Relaxed structures: Cmcm ZrSi2(010) on P-6m2 WC(10-11)

4 cells of ZrSi2(010) on 5 of WC(10-11), with [001] along [10-1-2]; the film is strained by +3.4% and −1.4% in the plane and −0.3% along its normal. The learned potential PET-MAD placed the film on the substrate, for up to three pairs of terminations. DFT then relaxed up to 6 Å on each side of the interface, with the rest of the substrate held and the rest of the film rigid, and the same atoms of each slab alone.

The interface (35 C, 32 Si, 35 W and 16 Zr atoms), relaxed in r2SCAN+rVV10:
118
Lattice="0 7.5774 0 -7.2623 3.7887 0 0 0 40.32" pbc="T T F"
C -2.908 2.945 7.161
C -0.003 2.945 7.161
C -4.36 6.734 7.161
C -1.455 6.734 7.161
C -5.812 10.522 7.161
W -1.45 1.397 7.447
W -5.808 5.185 7.447
W -2.903 5.185 7.447
W -7.26 8.974 7.447
W -4.355 8.974 7.447
C -0.001 0.858 9.003
C -4.358 4.646 9.003
C -1.453 4.646 9.003
C -5.81 8.435 9.003
C -2.905 8.435 9.003
W -2.906 3.023 9.296
W -0.001 3.023 9.296
W -4.358 6.812 9.296
W -1.453 6.812 9.296
W -5.81 10.601 9.296
C -4.359 2.513 10.899
C -1.454 2.513 10.899
C -5.811 6.301 10.899
C -2.906 6.301 10.899
C -0.001 6.301 10.899
W 0 0.901 11.203
W -4.357 4.69 11.203
W -1.452 4.69 11.203
W -5.81 8.479 11.203
W -2.905 8.479 11.203
C -5.81 4.182 12.781
C -2.905 4.182 12.781
C 0 4.182 12.781
C -4.357 7.971 12.781
C -1.452 7.97 12.781
W -4.357 2.566 13.095
W -1.452 2.566 13.095
W -5.81 6.355 13.095
W -2.905 6.355 13.095
W 0 6.355 13.095
C -2.905 2.059 14.667
C 0 2.057 14.664
C -4.356 5.847 14.665
C -1.452 5.853 14.672
C -5.807 9.642 14.673
W -5.808 4.237 14.978
W -2.903 4.237 14.967
W -7.26 8.026 14.963
W -4.356 8.025 14.967
W -1.451 8.026 14.978
C -1.443 3.734 16.511
C -5.814 7.521 16.512
C -2.905 7.517 16.548
C -4.351 3.728 16.551
C -7.259 11.313 16.579
W -2.918 2.106 16.861
W -7.26 5.886 16.855
W -4.339 5.894 16.859
W -1.438 5.922 16.88
W -5.816 9.711 16.881
C -1.489 1.586 18.45
C -2.837 5.429 18.445
C -4.416 9.219 18.442
C -5.763 5.378 18.451
W -1.408 3.746 18.62
W -5.84 7.535 18.621
C -7.258 9.247 18.562
W -4.245 3.792 18.728
W -3.009 7.577 18.725
W -7.259 3.828 18.796
Zr -1.838 5.73 20.59
Zr -5.434 9.529 20.587
Zr -1.83 1.863 20.724
Zr -5.438 5.646 20.728
Si 0 3.804 21.012
Si -3.642 7.583 21.34
Si -0.007 0.015 21.424
Si -3.626 3.793 21.353
Si -0.003 1.995 22.808
Si -0.003 5.608 22.777
Si -3.637 1.907 22.871
Si -3.632 5.701 22.868
Zr -5.46 3.798 23.655
Zr -1.839 3.809 23.681
Zr -5.432 7.6 23.68
Zr -1.809 7.587 23.654
Si -0.002 0.016 25.807
Si -1.82 1.913 25.784
Si -3.633 3.804 25.807
Si -0.002 3.804 25.807
Si -5.451 5.702 25.784
Si -1.82 5.702 25.784
Si -3.633 7.593 25.807
Si -5.451 9.49 25.784
Zr -3.636 1.91 27.926
Zr -0.005 1.91 27.926
Zr -3.636 5.699 27.926
Zr -0.005 5.699 27.926
Si -5.451 3.804 28.728
Si -1.82 3.804 28.728
Si -5.451 7.593 28.728
Si -1.82 7.593 28.728
Si -1.821 1.908 30.255
Si -5.452 5.697 30.255
Si -1.821 5.697 30.255
Si -5.452 9.485 30.255
Zr -0.006 0.014 31.013
Zr -3.638 3.803 31.013
Zr -0.006 3.803 31.013
Zr -3.638 7.591 31.013
Si -3.632 1.916 33.164
Si -0.001 1.916 33.164
Si -5.455 3.801 33.185
Si -1.824 3.801 33.185
Si -3.632 5.704 33.164
Si -0.001 5.704 33.164
Si -5.455 7.589 33.185
Si -1.824 7.589 33.185

The strained slab of Cmcm ZrSi2(010) alone (32 Si and 16 Zr atoms), relaxed in r2SCAN+rVV10:
48
Lattice="0 7.5774 0 -7.2623 3.7887 0 0 0 25.6" pbc="T T F"
Si -7.248 7.525 5.609
Zr -1.752 1.914 6.528
Zr -1.745 5.56 6.528
Zr -5.49 5.702 6.528
Zr -5.483 9.348 6.528
Si -3.623 3.738 7.116
Si -3.612 7.524 7.116
Si -7.248 11.314 7.188
Si -7.253 5.745 8.558
Si -7.244 9.306 8.558
Si -3.617 5.631 8.658
Si -3.617 9.42 8.673
Zr -5.443 3.739 9.486
Zr -1.84 3.738 9.534
Zr -5.394 7.524 9.533
Zr -1.792 7.524 9.486
Si -1.803 1.844 11.611
Si -3.616 3.735 11.634
Si -5.434 5.633 11.611
Si -1.803 5.633 11.611
Si -7.248 7.524 11.634
Si -3.616 7.524 11.634
Si -5.434 9.421 11.611
Si -7.248 11.312 11.634
Zr -7.25 5.63 13.753
Zr -3.619 5.63 13.753
Zr -7.25 9.418 13.753
Zr -3.619 9.418 13.753
Si -5.434 3.735 14.556
Si -1.803 3.735 14.556
Si -5.434 7.524 14.556
Si -1.803 7.524 14.556
Si -1.804 1.839 16.082
Si -5.435 5.627 16.082
Si -1.804 5.627 16.082
Si -5.435 9.416 16.082
Zr -3.621 3.733 16.84
Zr -7.252 7.522 16.84
Zr -3.621 7.522 16.84
Zr -7.252 11.311 16.84
Si -5.439 3.731 19.013
Si -1.808 3.731 19.013
Si -7.246 5.635 18.991
Si -3.615 5.635 18.991
Si -5.439 7.52 19.013
Si -1.808 7.52 19.013
Si -7.246 9.424 18.991
Si -3.615 9.424 18.991

The interface (35 C, 32 Si, 35 W and 16 Zr atoms), relaxed in r2SCAN+rVV10:
118
Lattice="0 7.5774 0 -7.2623 3.7887 0 0 0 40.32" pbc="T T F"
C -2.908 2.945 7.212
C -0.003 2.945 7.212
C -4.36 6.734 7.212
C -1.455 6.734 7.212
C -5.812 10.522 7.212
W -1.45 1.397 7.498
W -5.808 5.185 7.498
W -2.903 5.185 7.498
W -7.26 8.974 7.498
W -4.355 8.974 7.498
C -0.001 0.858 9.054
C -4.358 4.646 9.054
C -1.453 4.646 9.054
C -5.81 8.435 9.054
C -2.905 8.435 9.054
W -2.906 3.023 9.346
W -0.001 3.023 9.346
W -4.358 6.812 9.346
W -1.453 6.812 9.346
W -5.81 10.601 9.346
C -4.359 2.513 10.949
C -1.454 2.513 10.949
C -5.811 6.301 10.949
C -2.906 6.301 10.949
C -0.001 6.301 10.949
W 0 0.901 11.254
W -4.357 4.69 11.254
W -1.452 4.69 11.254
W -5.81 8.479 11.254
W -2.905 8.479 11.254
C -5.81 4.182 12.832
C -2.905 4.182 12.832
C 0 4.182 12.832
C -4.357 7.971 12.832
C -1.452 7.97 12.832
W -4.357 2.566 13.146
W -1.452 2.566 13.146
W -5.81 6.355 13.146
W -2.905 6.355 13.146
W 0 6.355 13.146
C -2.905 2.064 14.725
C -7.26 5.853 14.725
C -4.356 5.854 14.722
C -1.452 5.853 14.711
C -5.809 9.642 14.721
W -5.805 4.237 15.021
W -2.904 4.232 15.026
W -7.259 8.021 15.027
W -4.359 8.026 15.022
W -1.451 8.031 15.02
C -4.355 3.739 16.597
C -1.451 3.729 16.602
C -5.809 7.528 16.598
C -2.916 7.541 16.564
C -7.248 11.329 16.564
W -2.911 2.135 16.94
W -7.254 5.926 16.94
W -4.357 5.907 16.921
W -1.451 5.886 16.886
W -5.806 9.695 16.922
C -2.892 5.388 18.447
C -0.006 5.387 18.448
C -1.449 1.648 18.515
C -5.802 5.415 18.49
C -4.359 9.203 18.494
W -2.797 7.535 18.697
W -0.099 7.535 18.694
W -4.432 3.801 18.806
W -1.453 3.819 18.837
W -5.73 7.589 18.808
Si -1.443 5.854 20.431
Si -1.455 1.764 20.542
Si -5.295 5.556 20.522
Si -4.857 9.345 20.52
Si -6.515 3.428 20.948
Si -3.076 3.598 20.876
Si -7.092 7.386 20.869
Si -3.63 7.214 20.953
Zr -6.902 5.416 22.827
Zr -3.261 9.203 22.832
Zr -3.258 5.448 22.907
Zr -6.904 9.237 22.899
Si -5.062 3.542 23.656
Si -1.45 3.543 23.653
Si -5.103 7.331 23.661
Si -1.448 7.33 23.653
Si -1.449 1.653 25.155
Si -5.08 5.441 25.155
Si -1.449 5.441 25.155
Si -5.08 9.23 25.155
Zr -3.266 3.549 25.959
Zr -6.897 7.338 25.959
Zr -3.266 7.338 25.959
Zr -6.897 11.126 25.959
Si -5.08 3.546 28.099
Si -1.449 3.546 28.099
Si -6.898 5.443 28.076
Si -3.267 5.443 28.076
Si -5.08 7.335 28.099
Si -1.449 7.335 28.099
Si -6.898 9.232 28.076
Si -3.267 9.232 28.076
Zr -1.452 1.652 30.191
Zr -5.083 5.441 30.191
Zr -1.452 5.441 30.191
Zr -5.083 9.23 30.191
Si -3.267 3.546 31.091
Si -6.898 7.334 31.091
Si -3.267 7.334 31.091
Si -6.898 11.123 31.091
Si -6.901 5.442 32.775
Si -3.27 5.442 32.775
Si -6.901 9.231 32.775
Si -3.27 9.231 32.775
Zr -5.088 3.549 33.118
Zr -1.457 3.549 33.118
Zr -5.088 7.338 33.118
Zr -1.457 7.338 33.118

The strained slab of Cmcm ZrSi2(010) alone (32 Si and 16 Zr atoms), relaxed in r2SCAN+rVV10:
48
Lattice="0 7.5774 0 -7.2623 3.7887 0 0 0 25.6" pbc="T T F"
Si -1.451 1.611 6.536
Si -5.082 5.399 6.536
Si -1.451 5.399 6.536
Si -5.082 9.188 6.536
Si -3.266 3.506 6.63
Si -6.898 7.295 6.63
Si -3.266 7.295 6.63
Si -6.898 11.083 6.63
Zr -6.898 5.399 8.784
Zr -3.267 5.399 8.784
Zr -6.898 9.188 8.784
Zr -3.267 9.188 8.784
Si -5.082 3.505 9.498
Si -1.451 3.505 9.498
Si -5.082 7.294 9.498
Si -1.451 7.294 9.498
Si -1.451 1.611 11.046
Si -5.082 5.399 11.046
Si -1.451 5.399 11.046
Si -5.082 9.188 11.046
Zr -3.267 3.507 11.851
Zr -6.898 7.296 11.851
Zr -3.267 7.296 11.851
Zr -6.898 11.084 11.851
Si -5.081 3.504 13.991
Si -1.45 3.504 13.991
Si -6.899 5.401 13.968
Si -3.268 5.401 13.968
Si -5.081 7.293 13.991
Si -1.45 7.293 13.991
Si -6.899 9.19 13.968
Si -3.268 9.19 13.968
Zr -1.453 1.61 16.083
Zr -5.084 5.399 16.083
Zr -1.453 5.399 16.083
Zr -5.084 9.188 16.083
Si -3.269 3.503 16.983
Si -6.9 7.292 16.983
Si -3.269 7.292 16.983
Si -6.9 11.081 16.983
Si -6.902 5.4 18.667
Si -3.271 5.4 18.667
Si -6.902 9.189 18.667
Si -3.271 9.189 18.667
Zr -5.09 3.507 19.009
Zr -1.458 3.507 19.009
Zr -5.09 7.295 19.009
Zr -1.458 7.295 19.009

The interface (35 C, 32 Si, 35 W and 16 Zr atoms), relaxed in r2SCAN+rVV10:
118
Lattice="0 7.5774 0 -7.2623 3.7887 0 0 0 40.32" pbc="T T F"
C -2.908 2.945 6.884
C -0.003 2.945 6.884
C -4.36 6.734 6.884
C -1.455 6.734 6.884
C -5.812 10.522 6.884
W -1.45 1.397 7.17
W -5.808 5.185 7.17
W -2.903 5.185 7.17
W -7.26 8.974 7.17
W -4.355 8.974 7.17
C -0.001 0.858 8.727
C -4.358 4.646 8.727
C -1.453 4.646 8.727
C -5.81 8.435 8.727
C -2.905 8.435 8.727
W -2.906 3.023 9.019
W -0.001 3.023 9.019
W -4.358 6.812 9.019
W -1.453 6.812 9.019
W -5.81 10.601 9.019
C -4.359 2.513 10.622
C -1.454 2.513 10.622
C -5.811 6.301 10.622
C -2.906 6.301 10.622
C -0.001 6.301 10.622
W 0 0.901 10.926
W -4.357 4.69 10.926
W -1.452 4.69 10.926
W -5.81 8.479 10.926
W -2.905 8.479 10.926
C -5.81 4.182 12.505
C -2.905 4.182 12.505
C 0 4.182 12.505
C -4.357 7.971 12.505
C -1.452 7.97 12.505
W -4.357 2.566 12.819
W -1.452 2.566 12.819
W -5.81 6.355 12.819
W -2.905 6.355 12.819
W 0 6.355 12.819
C -2.904 2.067 14.391
C 0 2.064 14.386
C -1.453 5.849 14.396
C -4.358 5.855 14.391
C -5.809 9.638 14.396
W -5.81 4.231 14.695
W -2.907 4.239 14.696
W 0 4.24 14.693
W -4.355 8.028 14.696
W -1.453 8.02 14.695
C -4.369 3.738 16.273
C -1.456 3.743 16.257
C -5.805 7.532 16.259
C -2.894 7.524 16.273
C -0.001 7.509 16.28
W -2.881 2.119 16.582
W -0.001 2.11 16.554
W -4.383 5.909 16.584
W -1.464 5.904 16.61
W -5.799 9.693 16.61
C -1.409 1.613 18.123
C -5.86 5.403 18.128
C -2.954 5.42 18.164
C -0.001 5.37 18.155
C -4.31 9.207 18.164
W 0 0.001 18.448
W -1.437 3.744 18.442
W -4.342 3.802 18.438
W -5.832 7.537 18.442
W -2.92 7.59 18.439
Si -7.256 5.923 19.921
Si -3.48 5.665 20.078
Si -7.26 9.286 20.095
Si -3.765 9.459 20.07
Zr -5.506 3.819 21.223
Zr -1.745 7.612 21.222
Zr -1.863 3.777 21.348
Zr -5.372 7.566 21.345
Si -1.811 1.901 23.39
Si -7.255 3.794 23.385
Si -3.675 3.786 23.394
Si -5.44 5.685 23.389
Si -1.798 5.698 23.378
Si -7.255 7.578 23.4
Si -3.575 7.579 23.398
Si -5.453 9.485 23.376
Zr -3.625 1.895 25.539
Zr -7.257 5.683 25.539
Zr -3.625 5.683 25.539
Zr -7.257 9.472 25.539
Si -5.441 3.789 26.342
Si -1.809 3.789 26.342
Si -5.441 7.577 26.342
Si -1.809 7.577 26.342
Si -1.808 1.895 27.856
Si -5.439 5.684 27.856
Si -1.808 5.684 27.856
Si -5.439 9.473 27.856
Zr -7.256 3.792 28.66
Zr -3.624 3.792 28.66
Zr -7.256 7.58 28.66
Zr -3.624 7.58 28.66
Si -3.624 1.898 30.789
Si -5.438 3.792 30.828
Si -1.807 3.792 30.828
Si -7.255 5.687 30.789
Si -3.624 5.687 30.789
Si -5.438 7.58 30.828
Si -1.807 7.58 30.828
Si -7.255 9.475 30.789
Zr -1.81 1.895 32.916
Zr -5.441 5.683 32.916
Zr -1.81 5.683 32.916
Zr -5.441 9.472 32.916
Si -7.256 3.788 33.46
Si -3.625 3.788 33.46
Si -7.256 7.577 33.46
Si -3.625 7.577 33.46

The strained slab of Cmcm ZrSi2(010) alone (32 Si and 16 Zr atoms), relaxed in r2SCAN+rVV10:
48
Lattice="0 7.5774 0 -7.2623 3.7887 0 0 0 25.92" pbc="T T F"
Si -0.007 1.845 6.735
Si -3.64 5.634 6.721
Si -0.008 5.634 6.726
Si -3.637 9.422 6.718
Zr -5.453 3.737 7.212
Zr -1.824 3.74 7.212
Zr -5.453 7.529 7.212
Zr -1.824 7.529 7.212
Si -1.823 1.845 9.296
Si -3.638 3.74 9.335
Si -0.007 3.739 9.336
Si -5.453 5.633 9.295
Si -1.823 5.634 9.295
Si -3.638 7.528 9.335
Si -0.007 7.528 9.336
Si -5.454 9.422 9.295
Zr -0.007 1.845 11.447
Zr -3.638 5.634 11.447
Zr -0.007 5.634 11.447
Zr -3.638 9.422 11.447
Si -5.454 3.739 12.25
Si -1.823 3.739 12.25
Si -5.454 7.528 12.25
Si -1.823 7.528 12.25
Si -1.821 1.846 13.764
Si -5.452 5.634 13.764
Si -1.821 5.634 13.764
Si -5.452 9.423 13.764
Zr -3.637 3.742 14.568
Zr -0.006 3.742 14.568
Zr -3.637 7.531 14.568
Zr -0.006 7.531 14.568
Si -0.006 1.848 16.697
Si -5.451 3.742 16.736
Si -1.82 3.742 16.736
Si -3.637 5.637 16.697
Si -0.006 5.637 16.697
Si -5.451 7.531 16.736
Si -1.82 7.531 16.736
Si -3.637 9.426 16.697
Zr -1.823 1.845 18.824
Zr -5.454 5.634 18.824
Zr -1.823 5.634 18.824
Zr -5.454 9.422 18.824
Si -3.638 3.738 19.367
Si -0.007 3.738 19.367
Si -3.638 7.527 19.367
Si -0.007 7.527 19.367
